Relaxed structures from a DFT study of Cl substituting for Mo at the coincidence interface of tetragonal MoSi2(110) with N-terminated wurtzite AlN(000-1)

They can include metastable forms and reference structures, such as a clean host or a free molecule. Learned potentials proposed many of the starting structures, and made any amorphous part.

A slab (Al36ClMo26N36Si54, net moment 6.1 μB), relaxed in r2SCAN with the first 30 atoms held:
153
Lattice="9.0347 0 0 4.4959 7.8367 0 0 0 37.78" pbc="T T F"
N 1.298 1.207 13.974
N 8.833 3.816 14.021
N 7.306 6.453 14.024
N 4.281 1.218 14.091
N 7.326 1.229 14.098
N 2.79 3.796 14.084
N 5.795 3.817 14.109
N 4.314 6.432 14.093
N 10.301 6.428 14.138
Al 2.757 0.34 14.695
Al 8.858 0.356 14.735
Al 10.304 2.911 14.682
Al 5.811 0.359 14.801
Al 4.296 2.95 14.805
Al 7.338 2.995 14.759
Al 8.756 5.531 14.757
Al 5.85 5.563 14.759
Al 11.84 5.551 14.793
Si 12.154 7.495 17.202
Mo 0.936 0.997 17.265
Si 7.702 2.291 17.278
Si 9.954 3.616 17.256
Mo 7.682 4.904 17.3
Si 5.426 6.222 17.276
Si 9.951 6.218 17.268
Si 7.698 7.517 17.259
Mo 5.437 1.001 17.413
Si 3.211 2.314 17.371
Si 5.39 3.575 17.36
Mo 3.178 4.898 17.41
N 5.815 0.337 6.5
N 10.325 2.952 6.506
N 5.798 5.564 6.502
N 4.301 2.95 6.748
N 7.311 2.95 6.75
N 11.822 5.565 6.749
N 2.804 0.339 6.754
N 8.823 0.337 6.755
N 8.813 5.565 6.752
Al 4.383 1.169 7.102
Al 7.246 1.169 7.107
Al 1.295 1.293 7.095
Al 2.726 3.784 7.1
Al 8.888 3.782 7.097
Al 5.806 3.906 7.101
Al 4.364 6.392 7.106
Al 7.233 6.392 7.099
Al 10.318 6.519 7.108
N 1.294 1.206 9.038
N 4.314 1.214 9.042
N 7.317 1.212 9.046
N 2.803 3.83 9.041
N 5.807 3.82 9.04
N 8.812 3.826 9.038
N 4.29 6.432 9.046
N 7.308 6.433 9.039
N 10.322 6.437 9.047
Al 2.809 0.339 9.621
Al 8.819 0.335 9.634
Al 4.303 2.952 9.643
Al 7.31 2.951 9.641
Al 10.327 2.956 9.615
Al 5.799 5.561 9.637
Al 8.817 5.567 9.637
Al 5.815 0.338 9.658
Al 11.822 5.565 9.658
N 2.812 0.34 11.526
N 8.813 0.332 11.546
N 10.33 2.957 11.522
N 8.819 5.568 11.546
N 5.814 0.336 11.581
N 4.303 2.951 11.559
N 7.306 2.951 11.557
N 5.797 5.557 11.554
N 11.819 5.565 11.582
Al 1.296 1.209 12.088
Al 8.822 3.824 12.129
Al 7.309 6.438 12.132
Al 4.303 1.213 12.172
Al 7.32 1.215 12.182
Al 2.796 3.818 12.166
Al 5.803 3.821 12.177
Al 4.298 6.434 12.18
Al 10.311 6.432 12.21
Si 4.324 0.341 19.537
Si 8.852 0.349 19.479
Si 2.034 1.633 19.532
Si 6.562 1.638 19.538
Mo 8.826 2.95 19.547
Si 6.575 4.263 19.534
Si 11.087 4.261 19.535
Si 4.292 5.557 19.535
Si 8.802 5.553 19.499
Mo 6.557 6.869 19.546
Mo 4.304 2.948 19.616
Mo 11.078 6.871 19.57
Mo 0.924 0.99 21.818
Mo 5.444 0.991 21.833
Si 3.186 2.299 21.817
Si 7.712 2.302 21.8
Si 5.427 3.597 21.817
Si 9.937 3.596 21.796
Mo 3.173 4.909 21.83
Mo 7.693 4.91 21.82
Si 5.442 6.226 21.797
Si 9.959 6.223 21.794
Si 7.675 7.515 21.795
Si 12.191 7.516 21.788
Si 11.082 4.252 24.05
Si 4.326 0.345 24.072
Si 8.846 0.349 24.062
Si 2.041 1.64 24.08
Si 6.558 1.634 24.073
Mo 4.305 2.948 24.093
Mo 8.823 2.947 24.091
Si 6.577 4.26 24.06
Si 4.288 5.554 24.055
Si 8.806 5.554 24.063
Mo 6.563 6.874 24.081
Mo 11.074 6.866 24.078
Mo 5.453 0.987 26.347
Si 7.705 2.299 26.34
Si 5.42 3.577 26.337
Mo 3.16 4.906 26.308
Si 5.48 6.247 26.265
Si 9.964 6.222 26.295
Si 12.202 7.52 26.327
Mo 0.936 0.992 26.367
Si 3.191 2.296 26.379
Si 9.938 3.599 26.375
Mo 7.684 4.916 26.35
Si 7.684 7.531 26.393
Si 4.37 5.583 28.269
Si 8.866 5.594 28.506
Si 8.803 0.38 28.623
Si 6.559 1.62 28.589
Mo 4.318 2.963 28.577
Mo 8.824 2.979 28.58
Si 6.544 4.199 28.586
Mo 6.577 6.839 28.64
Mo 11.106 6.842 28.587
Si 4.404 0.326 28.676
Si 2.006 1.677 28.69
Si 11.103 4.226 28.678
Si 7.734 4.877 30.522
Si 3.177 0.665 30.637
Mo 4.433 5.499 30.553
Mo 0.719 0.887 30.777
Si 11.015 5.457 30.814
Si 12.024 7.698 30.816
Si 9.586 3.463 31.041
Cl 4.53 3.209 31.257
Si 6.437 6.621 31.409

A slab (Al36Mo27N36Si54, net moment 5.9 μB), relaxed in r2SCAN with the first 30 atoms held:
153
Lattice="9.0347 0 0 4.4959 7.8367 0 0 0 37.78" pbc="T T F"
N 1.298 1.207 13.974
N 8.833 3.816 14.021
N 7.306 6.453 14.024
N 4.281 1.218 14.091
N 7.326 1.229 14.098
N 2.79 3.796 14.084
N 5.795 3.817 14.109
N 4.314 6.432 14.093
N 10.301 6.428 14.138
Al 2.757 0.34 14.695
Al 8.858 0.356 14.735
Al 10.304 2.911 14.682
Al 5.811 0.359 14.801
Al 4.296 2.95 14.805
Al 7.338 2.995 14.759
Al 8.756 5.531 14.757
Al 5.85 5.563 14.759
Al 11.84 5.551 14.793
Si 12.154 7.495 17.202
Mo 0.936 0.997 17.265
Si 7.702 2.291 17.278
Si 9.954 3.616 17.256
Mo 7.682 4.904 17.3
Si 5.426 6.222 17.276
Si 9.951 6.218 17.268
Si 7.698 7.517 17.259
Mo 5.437 1.001 17.413
Si 3.211 2.314 17.371
Si 5.39 3.575 17.36
Mo 3.178 4.898 17.41
N 5.815 0.337 6.5
N 10.325 2.952 6.505
N 5.798 5.563 6.502
N 4.301 2.95 6.748
N 7.311 2.95 6.75
N 11.822 5.565 6.749
N 2.804 0.339 6.754
N 8.824 0.337 6.755
N 8.813 5.565 6.752
Al 4.383 1.169 7.102
Al 7.246 1.169 7.107
Al 1.295 1.293 7.095
Al 2.726 3.784 7.099
Al 8.888 3.782 7.097
Al 5.806 3.906 7.101
Al 4.364 6.392 7.106
Al 7.234 6.392 7.099
Al 10.318 6.519 7.108
N 1.294 1.206 9.038
N 4.314 1.214 9.042
N 7.317 1.212 9.046
N 2.803 3.83 9.041
N 5.807 3.82 9.04
N 8.812 3.826 9.038
N 4.29 6.432 9.046
N 7.308 6.433 9.039
N 10.322 6.437 9.048
Al 2.809 0.339 9.621
Al 8.819 0.335 9.634
Al 4.303 2.952 9.643
Al 7.31 2.951 9.641
Al 10.327 2.956 9.615
Al 5.799 5.561 9.637
Al 8.817 5.567 9.637
Al 5.815 0.338 9.658
Al 11.822 5.565 9.658
N 2.812 0.34 11.526
N 8.813 0.332 11.546
N 10.33 2.957 11.522
N 8.819 5.568 11.546
N 5.814 0.336 11.581
N 4.303 2.951 11.559
N 7.306 2.951 11.557
N 5.797 5.557 11.553
N 11.819 5.565 11.582
Al 1.296 1.209 12.088
Al 8.822 3.825 12.129
Al 7.309 6.438 12.132
Al 4.303 1.213 12.171
Al 7.32 1.215 12.183
Al 2.796 3.818 12.166
Al 5.803 3.821 12.177
Al 4.298 6.434 12.18
Al 10.311 6.432 12.21
Si 4.324 0.341 19.538
Si 8.853 0.349 19.479
Si 2.036 1.634 19.534
Si 6.562 1.638 19.538
Mo 8.826 2.95 19.545
Si 6.574 4.262 19.535
Si 11.088 4.261 19.536
Si 4.292 5.557 19.536
Si 8.802 5.553 19.5
Mo 6.556 6.869 19.544
Mo 4.304 2.948 19.616
Mo 11.078 6.871 19.569
Mo 0.925 0.99 21.816
Mo 5.444 0.991 21.83
Si 3.188 2.302 21.82
Si 7.712 2.302 21.795
Si 5.428 3.598 21.822
Si 9.941 3.597 21.798
Mo 3.174 4.91 21.829
Mo 7.692 4.91 21.816
Si 5.439 6.224 21.793
Si 9.959 6.223 21.791
Si 7.672 7.513 21.798
Si 12.193 7.517 21.791
Si 4.325 0.347 24.064
Si 8.848 0.348 24.07
Si 2.047 1.641 24.075
Si 6.559 1.639 24.067
Mo 4.307 2.949 24.096
Mo 8.825 2.952 24.074
Si 6.572 4.26 24.073
Si 11.094 4.26 24.068
Si 4.291 5.555 24.063
Si 8.805 5.554 24.053
Mo 6.558 6.867 24.074
Mo 11.073 6.868 24.075
Mo 0.935 0.997 26.334
Mo 5.442 0.997 26.349
Si 7.715 2.303 26.319
Si 9.941 3.583 26.318
Mo 3.176 4.902 26.349
Mo 7.688 4.902 26.34
Si 5.441 6.225 26.316
Si 9.95 6.215 26.297
Si 7.669 7.522 26.313
Si 12.194 7.515 26.328
Si 3.195 2.308 26.402
Si 5.416 3.592 26.395
Si 4.241 0.349 28.55
Si 6.635 1.58 28.528
Si 11.025 4.228 28.535
Si 4.276 5.65 28.531
Mo 6.556 6.899 28.526
Mo 11.046 6.877 28.52
Si 8.841 0.361 28.578
Mo 8.845 2.942 28.566
Si 6.606 4.275 28.595
Si 8.853 5.607 28.562
Mo 4.355 2.99 28.679
Si 2.062 1.642 28.798
Si 5.417 0.705 30.557
Mo 6.864 2.798 30.64
Si 3.079 4.431 30.625
Mo 5.511 5.25 30.637
Si 12.493 7.003 30.616
Mo 0.763 0.781 30.791
Si 8.111 5.06 30.801
Si 7.382 7.382 30.927
Si 9.719 3.276 30.983

A slab (Al36ClMo26N36Si54, net moment 5.1 μB), relaxed in r2SCAN with the first 30 atoms held:
153
Lattice="9.0347 0 0 4.4959 7.8367 0 0 0 37.78" pbc="T T F"
N 1.298 1.207 13.974
N 8.833 3.816 14.021
N 7.306 6.453 14.024
N 4.281 1.218 14.091
N 7.326 1.229 14.098
N 2.79 3.796 14.084
N 5.795 3.817 14.109
N 4.314 6.432 14.093
N 10.301 6.428 14.138
Al 2.757 0.34 14.695
Al 8.858 0.356 14.735
Al 10.304 2.911 14.682
Al 5.811 0.359 14.801
Al 4.296 2.95 14.805
Al 7.338 2.995 14.759
Al 8.756 5.531 14.757
Al 5.85 5.563 14.759
Al 11.84 5.551 14.793
Si 12.154 7.495 17.202
Mo 0.936 0.997 17.265
Si 7.702 2.291 17.278
Si 9.954 3.616 17.256
Mo 7.682 4.904 17.3
Si 5.426 6.222 17.276
Si 9.951 6.218 17.268
Si 7.698 7.517 17.259
Mo 5.437 1.001 17.413
Si 3.211 2.314 17.371
Si 5.39 3.575 17.36
Mo 3.178 4.898 17.41
Cl 10.326 2.953 4.788
N 8.823 0.334 6.527
N 4.304 2.952 6.52
N 8.811 5.566 6.524
N 10.325 2.951 6.557
N 5.813 0.338 6.742
N 7.319 2.948 6.749
N 11.817 5.558 6.747
N 2.801 0.346 6.753
N 5.798 5.563 6.752
Al 1.223 1.176 7.097
Al 7.385 1.167 7.107
Al 4.314 1.292 7.103
Al 2.863 3.779 7.099
Al 5.741 3.782 7.11
Al 8.823 3.903 7.098
Al 7.372 6.397 7.106
Al 10.247 6.399 7.109
Al 4.289 6.51 7.113
N 1.296 1.224 9.024
N 4.316 1.208 9.042
N 7.311 1.213 9.046
N 2.788 3.823 9.026
N 5.812 3.826 9.046
N 8.826 3.815 9.024
N 7.299 6.435 9.044
N 10.325 6.44 9.048
N 4.291 6.425 9.051
Al 2.805 0.343 9.62
Al 8.822 0.337 9.623
Al 4.301 2.953 9.633
Al 7.315 2.952 9.64
Al 10.328 2.956 9.64
Al 5.798 5.561 9.647
Al 8.816 5.564 9.627
Al 5.815 0.337 9.663
Al 11.821 5.56 9.656
N 2.81 0.342 11.524
N 8.814 0.333 11.539
N 10.33 2.957 11.533
N 8.819 5.567 11.539
N 5.814 0.335 11.585
N 4.302 2.952 11.552
N 7.308 2.952 11.555
N 5.797 5.557 11.56
N 11.819 5.563 11.58
Al 1.295 1.207 12.092
Al 8.821 3.826 12.134
Al 7.309 6.439 12.132
Al 4.303 1.214 12.171
Al 7.321 1.215 12.182
Al 2.798 3.818 12.171
Al 5.803 3.82 12.176
Al 4.297 6.434 12.179
Al 10.31 6.431 12.209
Si 4.322 0.34 19.537
Si 8.851 0.348 19.478
Si 2.035 1.633 19.532
Si 6.562 1.638 19.538
Mo 8.826 2.95 19.544
Si 6.575 4.263 19.535
Si 11.087 4.262 19.536
Si 4.292 5.558 19.536
Si 8.802 5.553 19.501
Mo 6.556 6.869 19.544
Mo 4.305 2.948 19.615
Mo 11.077 6.871 19.569
Mo 0.922 0.99 21.81
Mo 5.441 0.991 21.829
Si 3.186 2.3 21.811
Si 7.712 2.303 21.795
Si 5.43 3.601 21.817
Si 9.941 3.599 21.797
Mo 3.176 4.91 21.83
Mo 7.694 4.91 21.818
Si 5.441 6.224 21.801
Si 9.958 6.221 21.794
Si 7.671 7.511 21.803
Si 12.189 7.514 21.791
Si 4.324 0.338 24.072
Si 8.841 0.339 24.053
Si 2.042 1.636 24.056
Si 6.556 1.635 24.055
Mo 8.831 2.945 24.078
Mo 4.308 2.952 24.082
Si 6.582 4.27 24.076
Si 11.09 4.264 24.061
Si 4.291 5.557 24.08
Si 8.809 5.558 24.071
Mo 6.553 6.874 24.083
Mo 11.07 6.864 24.075
Mo 0.932 0.971 26.338
Mo 5.442 0.979 26.325
Si 3.193 2.307 26.314
Si 7.702 2.302 26.296
Si 5.427 3.598 26.331
Si 9.944 3.617 26.343
Mo 3.174 4.93 26.34
Mo 7.684 4.923 26.339
Si 12.184 7.511 26.316
Si 5.456 6.224 26.367
Si 9.953 6.211 26.372
Si 7.673 7.505 26.37
Si 8.827 0.421 28.521
Si 2.009 1.737 28.512
Si 6.498 1.736 28.54
Mo 4.292 2.922 28.484
Mo 8.826 2.958 28.5
Si 4.333 5.456 28.519
Si 4.397 0.237 28.57
Si 6.641 4.203 28.586
Mo 11.109 6.897 28.587
Si 11.105 4.218 28.704
Mo 6.58 6.85 28.725
Si 8.834 5.533 28.765
Si 3.297 1.134 30.445
Si 7.378 1.201 30.595
Si 5.558 4.788 30.586
Mo 4.067 6.787 30.56
Mo 0.845 1.231 30.728
Si 9.57 3.749 30.781
Si 10.974 5.559 30.778
Si 6.545 6.922 31.325

A slab (Al36ClMo26N36Si54, net moment 6.1 μB), relaxed in r2SCAN with the first 30 atoms held:
153
Lattice="9.0347 0 0 4.4959 7.8367 0 0 0 37.78" pbc="T T F"
N 1.298 1.207 13.974
N 8.833 3.816 14.021
N 7.306 6.453 14.024
N 4.281 1.218 14.091
N 7.326 1.229 14.098
N 2.79 3.796 14.084
N 5.795 3.817 14.109
N 4.314 6.432 14.093
N 10.301 6.428 14.138
Al 2.757 0.34 14.695
Al 8.858 0.356 14.735
Al 10.304 2.911 14.682
Al 5.811 0.359 14.801
Al 4.296 2.95 14.805
Al 7.338 2.995 14.759
Al 8.756 5.531 14.757
Al 5.85 5.563 14.759
Al 11.84 5.551 14.793
Si 12.154 7.495 17.202
Mo 0.936 0.997 17.265
Si 7.702 2.291 17.278
Si 9.954 3.616 17.256
Mo 7.682 4.904 17.3
Si 5.426 6.222 17.276
Si 9.951 6.218 17.268
Si 7.698 7.517 17.259
Mo 5.437 1.001 17.413
Si 3.211 2.314 17.371
Si 5.39 3.575 17.36
Mo 3.178 4.898 17.41
N 5.815 0.337 6.5
N 10.326 2.952 6.505
N 5.798 5.563 6.502
N 4.301 2.95 6.749
N 11.822 5.565 6.749
N 2.804 0.339 6.754
N 8.824 0.337 6.755
N 7.312 2.95 6.75
N 8.813 5.565 6.752
Al 4.383 1.169 7.102
Al 7.246 1.169 7.107
Al 1.295 1.293 7.096
Al 2.726 3.784 7.1
Al 8.888 3.782 7.097
Al 5.806 3.906 7.101
Al 4.364 6.392 7.106
Al 7.234 6.392 7.099
Al 10.318 6.519 7.108
N 1.294 1.206 9.039
N 4.314 1.214 9.042
N 7.317 1.212 9.047
N 2.803 3.83 9.041
N 5.807 3.82 9.04
N 8.812 3.826 9.039
N 4.29 6.432 9.046
N 7.308 6.433 9.039
N 10.322 6.437 9.048
Al 2.809 0.339 9.621
Al 8.82 0.335 9.634
Al 4.304 2.952 9.643
Al 7.31 2.951 9.641
Al 10.328 2.956 9.615
Al 5.799 5.561 9.637
Al 8.817 5.567 9.637
Al 5.815 0.338 9.658
Al 11.822 5.565 9.658
N 2.812 0.34 11.526
N 8.813 0.332 11.546
N 10.33 2.957 11.522
N 8.82 5.568 11.546
N 5.814 0.336 11.581
N 4.303 2.951 11.559
N 7.306 2.951 11.557
N 5.797 5.557 11.554
N 11.819 5.566 11.582
Al 1.296 1.209 12.087
Al 8.822 3.825 12.13
Al 7.309 6.438 12.132
Al 4.303 1.213 12.171
Al 7.32 1.215 12.183
Al 2.796 3.818 12.166
Al 5.803 3.821 12.177
Al 4.298 6.434 12.18
Al 10.311 6.432 12.21
Si 4.322 0.341 19.539
Si 8.851 0.349 19.482
Si 2.035 1.634 19.535
Si 6.563 1.639 19.539
Mo 8.826 2.95 19.54
Si 6.574 4.263 19.536
Si 11.087 4.261 19.538
Si 4.292 5.558 19.538
Si 8.803 5.553 19.502
Mo 6.556 6.869 19.54
Mo 4.304 2.948 19.612
Mo 11.078 6.871 19.566
Mo 0.923 0.99 21.807
Mo 5.444 0.991 21.823
Si 3.185 2.3 21.816
Si 7.712 2.302 21.799
Si 5.429 3.6 21.817
Si 9.941 3.598 21.802
Mo 3.174 4.91 21.822
Mo 7.694 4.911 21.81
Si 5.44 6.225 21.801
Si 9.96 6.223 21.798
Si 7.672 7.513 21.803
Si 12.191 7.515 21.796
Si 4.326 0.343 24.067
Si 8.843 0.342 24.07
Si 2.04 1.635 24.076
Si 6.559 1.635 24.069
Mo 8.827 2.947 24.067
Mo 4.305 2.953 24.072
Si 6.579 4.266 24.067
Si 11.09 4.264 24.075
Si 4.292 5.56 24.069
Si 8.808 5.558 24.064
Mo 6.557 6.872 24.071
Mo 11.074 6.865 24.072
Mo 0.924 0.986 26.338
Mo 5.45 0.986 26.312
Si 3.199 2.3 26.342
Si 7.705 2.297 26.319
Si 5.433 3.602 26.316
Si 9.931 3.595 26.343
Mo 3.173 4.92 26.332
Mo 7.685 4.911 26.318
Si 5.437 6.229 26.345
Si 9.943 6.224 26.349
Si 7.684 7.514 26.358
Si 12.196 7.513 26.352
Mo 4.304 2.938 28.525
Mo 8.834 2.951 28.546
Si 11.108 4.27 28.549
Si 2.043 1.622 28.589
Si 6.551 1.648 28.557
Si 6.583 4.245 28.563
Mo 6.565 6.868 28.592
Mo 11.057 6.873 28.591
Si 4.363 0.388 28.688
Si 8.797 0.382 28.698
Si 4.351 5.515 28.651
Si 8.777 5.528 28.674
Si 9.963 3.675 30.627
Si 3.206 2.31 30.681
Mo 3.162 4.902 30.731
Si 7.662 7.48 30.805
Mo 0.978 0.973 30.915
Si 5.412 6.226 30.853
Si 9.984 6.302 30.854
Si 12.162 7.455 30.85
Cl 9.704 1.355 33.208

A slab (Al36Mo27N36Si54, net moment 5.5 μB), relaxed in r2SCAN with the first 30 atoms held:
153
Lattice="9.0347 0 0 4.4959 7.8367 0 0 0 37.78" pbc="T T F"
N 1.298 1.207 13.974
N 8.833 3.816 14.021
N 7.306 6.453 14.024
N 4.281 1.218 14.091
N 7.326 1.229 14.098
N 2.79 3.796 14.084
N 5.795 3.817 14.109
N 4.314 6.432 14.093
N 10.301 6.428 14.138
Al 2.757 0.34 14.695
Al 8.858 0.356 14.735
Al 10.304 2.911 14.682
Al 5.811 0.359 14.801
Al 4.296 2.95 14.805
Al 7.338 2.995 14.759
Al 8.756 5.531 14.757
Al 5.85 5.563 14.759
Al 11.84 5.551 14.793
Si 12.154 7.495 17.202
Mo 0.936 0.997 17.265
Si 7.702 2.291 17.278
Si 9.954 3.616 17.256
Mo 7.682 4.904 17.3
Si 5.426 6.222 17.276
Si 9.951 6.218 17.268
Si 7.698 7.517 17.259
Mo 5.437 1.001 17.413
Si 3.211 2.314 17.371
Si 5.39 3.575 17.36
Mo 3.178 4.898 17.41
N 5.815 0.337 6.499
N 10.325 2.952 6.505
N 5.798 5.564 6.502
N 4.301 2.95 6.749
N 11.822 5.565 6.749
N 2.804 0.339 6.754
N 8.824 0.337 6.755
N 7.311 2.95 6.75
N 8.813 5.565 6.752
Al 4.383 1.169 7.102
Al 7.246 1.169 7.107
Al 1.295 1.293 7.095
Al 2.726 3.784 7.1
Al 8.888 3.782 7.097
Al 5.806 3.906 7.101
Al 4.364 6.392 7.106
Al 7.233 6.392 7.099
Al 10.318 6.52 7.108
N 1.294 1.206 9.038
N 4.314 1.214 9.042
N 7.317 1.212 9.047
N 2.803 3.83 9.041
N 5.807 3.82 9.04
N 8.812 3.826 9.038
N 4.29 6.433 9.046
N 7.308 6.433 9.039
N 10.322 6.437 9.048
Al 2.809 0.339 9.621
Al 8.82 0.335 9.634
Al 4.304 2.952 9.643
Al 7.31 2.951 9.641
Al 10.327 2.956 9.615
Al 5.799 5.561 9.637
Al 8.817 5.567 9.637
Al 5.815 0.338 9.658
Al 11.822 5.565 9.658
N 2.812 0.34 11.526
N 8.813 0.332 11.546
N 10.33 2.957 11.522
N 8.819 5.568 11.546
N 5.814 0.336 11.581
N 4.303 2.951 11.559
N 7.306 2.951 11.557
N 5.797 5.557 11.553
N 11.819 5.565 11.582
Al 1.296 1.209 12.087
Al 8.822 3.825 12.13
Al 7.309 6.438 12.132
Al 4.303 1.213 12.171
Al 7.32 1.215 12.183
Al 2.796 3.818 12.166
Al 5.803 3.821 12.177
Al 4.298 6.434 12.18
Al 10.311 6.432 12.21
Si 4.323 0.341 19.538
Si 8.852 0.349 19.48
Si 2.035 1.633 19.533
Si 6.562 1.638 19.538
Mo 8.826 2.95 19.543
Si 6.574 4.263 19.535
Si 11.087 4.261 19.537
Si 4.292 5.558 19.537
Si 8.802 5.553 19.5
Mo 6.556 6.869 19.543
Mo 4.304 2.947 19.615
Mo 11.078 6.871 19.568
Mo 0.924 0.989 21.813
Mo 5.444 0.99 21.828
Si 3.187 2.301 21.817
Si 7.711 2.302 21.792
Si 5.428 3.599 21.82
Si 9.94 3.597 21.8
Mo 3.174 4.911 21.826
Mo 7.692 4.91 21.814
Si 5.44 6.224 21.8
Si 9.959 6.223 21.792
Si 7.671 7.513 21.801
Si 12.192 7.515 21.793
Si 4.327 0.349 24.072
Si 8.844 0.344 24.063
Si 2.046 1.637 24.07
Si 6.556 1.638 24.07
Mo 4.308 2.953 24.083
Mo 8.827 2.952 24.071
Si 6.572 4.261 24.066
Si 11.098 4.265 24.067
Si 4.289 5.555 24.077
Si 8.806 5.556 24.051
Mo 6.558 6.868 24.084
Mo 11.074 6.867 24.075
Mo 0.933 0.99 26.334
Mo 5.452 0.997 26.333
Si 7.7 2.293 26.333
Si 9.96 3.595 26.281
Mo 7.678 4.9 26.333
Si 5.423 6.22 26.345
Si 9.948 6.229 26.317
Si 7.683 7.519 26.338
Si 12.192 7.518 26.33
Si 3.21 2.311 26.37
Si 5.429 3.596 26.361
Mo 3.17 4.911 26.352
Mo 8.814 2.971 28.541
Si 8.788 5.573 28.506
Si 8.836 0.299 28.594
Si 4.309 0.351 28.65
Si 2.033 1.663 28.587
Mo 4.296 2.951 28.609
Si 11.064 4.263 28.641
Si 6.514 4.355 28.635
Mo 6.559 6.889 28.595
Mo 11.031 6.855 28.555
Si 6.49 1.561 28.665
Si 4.27 5.55 28.705
Mo 7.409 2.917 30.52
Si 7.432 0.347 30.738
Mo 0.882 1.052 30.706
Si 3.022 2.475 30.765
Mo 3.032 5.008 30.815
Si 9.864 3.589 30.94
Si 5.327 6.322 30.916
Si 10.087 6.635 30.913
Si 7.549 7.38 30.883

A slab (Al36ClMo26N36Si54, net moment 7.1 μB), relaxed in r2SCAN with the first 30 atoms held:
153
Lattice="9.0347 0 0 4.4959 7.8367 0 0 0 37.78" pbc="T T F"
N 1.298 1.207 13.974
N 8.833 3.816 14.021
N 7.306 6.453 14.024
N 4.281 1.218 14.091
N 7.326 1.229 14.098
N 2.79 3.796 14.084
N 5.795 3.817 14.109
N 4.314 6.432 14.093
N 10.301 6.428 14.138
Al 2.757 0.34 14.695
Al 8.858 0.356 14.735
Al 10.304 2.911 14.682
Al 5.811 0.359 14.801
Al 4.296 2.95 14.805
Al 7.338 2.995 14.759
Al 8.756 5.531 14.757
Al 5.85 5.563 14.759
Al 11.84 5.551 14.793
Si 12.154 7.495 17.202
Mo 0.936 0.997 17.265
Si 7.702 2.291 17.278
Si 9.954 3.616 17.256
Mo 7.682 4.904 17.3
Si 5.426 6.222 17.276
Si 9.951 6.218 17.268
Si 7.698 7.517 17.259
Mo 5.437 1.001 17.413
Si 3.211 2.314 17.371
Si 5.39 3.575 17.36
Mo 3.178 4.898 17.41
Cl 1.298 1.239 3.69
Al 1.298 1.196 5.803
N 2.774 0.364 6.549
N 5.799 5.568 6.545
N 5.818 0.325 6.559
N 8.861 0.365 6.556
N 10.327 2.885 6.555
N 4.31 2.938 6.741
N 7.306 2.938 6.743
N 8.808 5.547 6.755
N 11.831 5.547 6.754
Al 4.337 1.156 7.093
Al 7.297 1.156 7.099
Al 5.807 3.898 7.107
Al 4.367 6.444 7.098
Al 7.234 6.443 7.089
Al 10.32 6.492 7.132
Al 2.763 3.766 7.157
Al 8.855 3.765 7.153
N 4.314 1.213 9.025
N 7.318 1.21 9.031
N 5.807 3.819 9.044
N 8.819 3.824 9.05
N 4.285 6.435 9.032
N 7.314 6.436 9.024
N 2.798 3.828 9.053
N 10.323 6.43 9.059
N 1.294 1.212 9.165
Al 2.815 0.339 9.609
Al 5.815 0.341 9.645
Al 8.813 0.334 9.625
Al 4.307 2.943 9.647
Al 7.308 2.942 9.645
Al 10.328 2.954 9.637
Al 5.8 5.569 9.623
Al 8.812 5.572 9.644
Al 11.828 5.57 9.666
N 2.82 0.337 11.528
N 8.806 0.328 11.55
N 10.33 2.967 11.541
N 5.798 5.559 11.546
N 8.818 5.568 11.548
N 5.814 0.337 11.574
N 4.303 2.95 11.558
N 7.307 2.95 11.556
N 11.822 5.565 11.583
Al 1.296 1.207 12.072
Al 8.82 3.826 12.136
Al 7.307 6.439 12.133
Al 4.305 1.212 12.172
Al 7.319 1.213 12.184
Al 2.799 3.82 12.173
Al 5.803 3.823 12.174
Al 4.3 6.434 12.181
Al 10.311 6.434 12.208
Si 4.322 0.34 19.537
Si 8.851 0.348 19.478
Si 2.035 1.633 19.532
Si 6.562 1.638 19.538
Mo 8.826 2.95 19.544
Si 6.575 4.263 19.535
Si 11.087 4.261 19.536
Si 4.292 5.558 19.536
Si 8.802 5.553 19.501
Mo 6.556 6.869 19.544
Mo 4.305 2.948 19.615
Mo 11.077 6.871 19.569
Mo 0.922 0.99 21.81
Mo 5.441 0.991 21.829
Si 3.187 2.3 21.811
Si 7.712 2.303 21.795
Si 5.431 3.601 21.817
Si 9.941 3.599 21.797
Mo 3.176 4.91 21.829
Mo 7.694 4.91 21.818
Si 5.441 6.224 21.801
Si 9.958 6.221 21.794
Si 7.671 7.511 21.803
Si 12.189 7.514 21.791
Si 4.324 0.338 24.072
Si 8.841 0.339 24.053
Si 2.042 1.636 24.056
Si 6.556 1.635 24.055
Mo 8.832 2.945 24.078
Mo 4.308 2.952 24.082
Si 6.582 4.27 24.076
Si 11.09 4.264 24.061
Si 4.291 5.557 24.08
Si 8.809 5.558 24.071
Mo 6.554 6.874 24.083
Mo 11.07 6.864 24.075
Mo 0.933 0.971 26.338
Mo 5.443 0.979 26.325
Si 3.193 2.307 26.314
Si 7.702 2.302 26.296
Si 5.427 3.598 26.331
Si 9.944 3.617 26.343
Mo 3.175 4.93 26.339
Mo 7.684 4.923 26.339
Si 12.185 7.512 26.316
Si 5.456 6.224 26.367
Si 9.953 6.211 26.372
Si 7.673 7.505 26.37
Si 8.826 0.42 28.522
Si 2.009 1.737 28.512
Si 6.499 1.735 28.54
Mo 4.292 2.922 28.484
Mo 8.827 2.957 28.5
Si 4.332 5.458 28.519
Si 4.397 0.237 28.57
Si 6.641 4.203 28.585
Mo 11.108 6.897 28.586
Si 11.105 4.218 28.706
Mo 6.58 6.851 28.726
Si 8.835 5.534 28.765
Si 3.297 1.135 30.446
Si 7.375 1.194 30.595
Si 5.551 4.785 30.581
Mo 4.069 6.787 30.563
Mo 0.845 1.233 30.728
Si 9.571 3.75 30.78
Si 10.973 5.562 30.778
Si 6.546 6.922 31.323
